Relaxed structures: Im-3m Na(110) on P63/m Nb3S4(10-10)

11 cells of Na(110) on 4 of Nb3S4(10-10), with [1-13] along [0001]; the film is strained by −2.3% and −2.4% in the plane and +2.1% along its normal. The learned potential PET-MAD placed the film on the substrate, for up to three pairs of terminations. DFT then relaxed up to 6 Å on each side of the interface, with the rest of the substrate held and the rest of the film rigid, and the same atoms of each slab alone.

The interface (Na44Nb48S64), relaxed in r2SCAN+rVV10:
156
Lattice="6.7696 0 0 0 19.1729 0 0 0 40.32" pbc="T T F"
Nb 0.849 5.405 7.189
Nb 4.234 5.405 7.189
Nb 0.849 14.992 7.189
Nb 4.234 14.992 7.189
S 0.851 3.073 7.408
S 4.236 3.073 7.408
S 0.851 12.66 7.408
S 4.236 12.66 7.408
S 2.539 6.633 8.465
S 5.924 6.633 8.465
S 2.539 16.22 8.465
S 5.924 16.22 8.465
Nb 2.545 4.138 8.884
Nb 5.93 4.138 8.884
Nb 2.545 13.725 8.884
Nb 5.93 13.725 8.884
S 2.54 1.959 10.347
S 5.925 1.959 10.347
S 2.54 11.545 10.347
S 5.925 11.545 10.347
S 0.846 4.811 10.747
S 4.231 4.811 10.747
S 0.846 14.397 10.747
S 4.231 14.397 10.747
S 0.847 8.518 10.858
S 4.232 8.518 10.858
S 0.847 18.105 10.858
S 4.232 18.105 10.858
Nb 2.54 6.75 11.088
Nb 5.925 6.75 11.088
Nb 2.54 16.337 11.088
Nb 5.925 16.337 11.088
Nb 0.849 1.276 11.998
Nb 4.234 1.276 11.998
Nb 0.849 10.862 11.998
Nb 4.234 10.862 11.998
Nb 2.539 3.545 12.256
Nb 5.924 3.545 12.256
Nb 2.539 13.131 12.256
Nb 5.924 13.131 12.256
Nb 0.846 7.66 13.188
Nb 4.231 7.66 13.188
Nb 0.846 17.246 13.188
Nb 4.231 17.246 13.188
S 2.539 5.895 13.42
S 5.923 5.895 13.42
S 2.539 15.481 13.42
S 5.923 15.481 13.42
S 2.539 0 13.515
S 5.923 0 13.515
S 2.539 9.586 13.515
S 5.923 9.586 13.515
S 0.846 2.865 13.897
S 4.231 2.865 13.897
S 0.846 12.451 13.897
S 4.231 12.451 13.897
Nb 0.846 0.68 15.347
Nb 4.231 0.68 15.347
Nb 0.846 10.267 15.347
Nb 4.231 10.267 15.347
S 0.846 7.823 15.805
S 4.231 7.823 15.805
S 0.846 17.41 15.805
S 4.231 17.41 15.805
S 2.539 1.763 16.76
S 5.923 1.763 16.76
S 2.539 11.35 16.76
S 5.923 11.35 16.76
Nb 2.539 8.906 17.218
Nb 5.923 8.906 17.218
Nb 2.539 18.492 17.218
Nb 5.923 18.492 17.218
S 2.537 6.763 18.741
S 5.922 6.76 18.744
S 2.541 16.342 18.729
S 5.925 16.355 18.738
S 0.843 9.64 19.046
S 4.229 9.639 19.047
S 0.845 13.392 19.021
S 4.23 13.392 19.021
S 0.845 0.046 19.067
S 4.237 0.046 19.066
S 0.842 3.802 19.084
S 4.237 3.803 19.084
Nb 2.539 2.015 19.334
Nb 2.537 11.605 19.31
Nb 5.922 11.607 19.308
Nb 5.924 2.023 19.369
Nb 0.849 6.122 20.407
Nb 4.224 6.123 20.407
Nb 0.848 15.675 20.387
Nb 4.234 15.675 20.388
Nb 2.531 8.422 20.554
Nb 5.919 8.418 20.555
Nb 2.544 17.969 20.564
Nb 5.929 17.979 20.577
Nb 0.852 12.592 21.302
Nb 4.223 12.591 21.302
Nb 0.931 3.007 21.363
Nb 4.144 3.008 21.363
S 2.538 1.207 21.744
S 5.919 1.314 21.84
S 2.537 10.864 21.771
S 5.923 10.871 21.76
S 5.923 14.367 21.942
S 5.926 4.79 22.01
S 2.539 4.861 21.961
S 2.539 14.37 21.958
S 0.837 7.81 22.242
S 4.221 7.816 22.24
S 0.857 17.325 22.247
S 4.241 17.33 22.249
Na 0.864 0.318 23.818
Na 4.147 0.308 23.863
Na 0.919 5.78 24.046
Na 4.222 5.775 24.015
Na 2.491 9.161 23.988
Na 5.887 9.2 23.955
Na 5.961 16.102 24.039
Na 2.583 16.119 24.073
Na 5.923 3.037 24.327
Na 2.528 12.635 24.339
Na 5.912 12.645 24.294
Na 2.504 3.012 26.447
Na 0.052 8.127 27.217
Na 3.865 10.141 27.15
Na 0.662 11.55 27.224
Na 1.14 15.074 27.218
Na 1.825 18.652 27.195
Na 5.545 1.268 27.263
Na 6.206 4.742 27.345
Na 3.139 6.569 27.287
Na 4.349 13.642 27.266
Na 4.909 17.067 27.26
Na 3.72 0.407 30.221
Na 0.643 2.15 30.221
Na 4.335 3.893 30.221
Na 1.258 5.636 30.221
Na 4.951 7.379 30.221
Na 1.873 9.122 30.221
Na 5.566 10.865 30.221
Na 2.489 12.608 30.221
Na 6.181 14.351 30.221
Na 3.104 16.094 30.221
Na 0.027 17.837 30.221
Na 5.564 1.285 33.171
Na 2.487 3.028 33.171
Na 6.18 4.771 33.171
Na 3.103 6.514 33.171
Na 0.026 8.257 33.171
Na 3.718 10 33.171
Na 0.641 11.743 33.171
Na 4.334 13.486 33.171
Na 1.256 15.229 33.171
Na 4.949 16.972 33.171
Na 1.872 18.715 33.171

The strained slab of Im-3m Na(110) alone (Na44), relaxed in r2SCAN+rVV10:
44
Lattice="6.7696 0 0 0 19.1729 0 0 0 22.4" pbc="T T F"
Na 3.715 0.434 6.761
Na 0.638 2.177 6.761
Na 4.33 3.92 6.761
Na 1.253 5.663 6.761
Na 4.946 7.406 6.761
Na 1.869 9.149 6.761
Na 5.561 10.892 6.761
Na 2.484 12.635 6.761
Na 6.177 14.378 6.761
Na 3.1 16.121 6.761
Na 0.023 17.864 6.761
Na 5.562 1.302 9.708
Na 2.485 3.045 9.708
Na 6.178 4.788 9.708
Na 3.1 6.531 9.708
Na 0.023 8.274 9.708
Na 3.716 10.017 9.708
Na 0.639 11.76 9.708
Na 4.331 13.502 9.708
Na 1.254 15.245 9.708
Na 4.947 16.988 9.708
Na 1.87 18.732 9.708
Na 3.718 0.423 12.689
Na 0.641 2.166 12.689
Na 4.333 3.909 12.689
Na 1.256 5.652 12.689
Na 4.949 7.395 12.689
Na 1.872 9.138 12.689
Na 5.564 10.881 12.689
Na 2.487 12.624 12.689
Na 6.179 14.367 12.689
Na 3.103 16.11 12.689
Na 0.025 17.853 12.689
Na 5.562 1.301 15.639
Na 2.485 3.044 15.639
Na 6.178 4.787 15.639
Na 3.101 6.53 15.639
Na 0.024 8.273 15.639
Na 3.716 10.016 15.639
Na 0.639 11.759 15.639
Na 4.332 13.502 15.639
Na 1.255 15.245 15.639
Na 4.947 16.988 15.639
Na 1.87 18.731 15.639
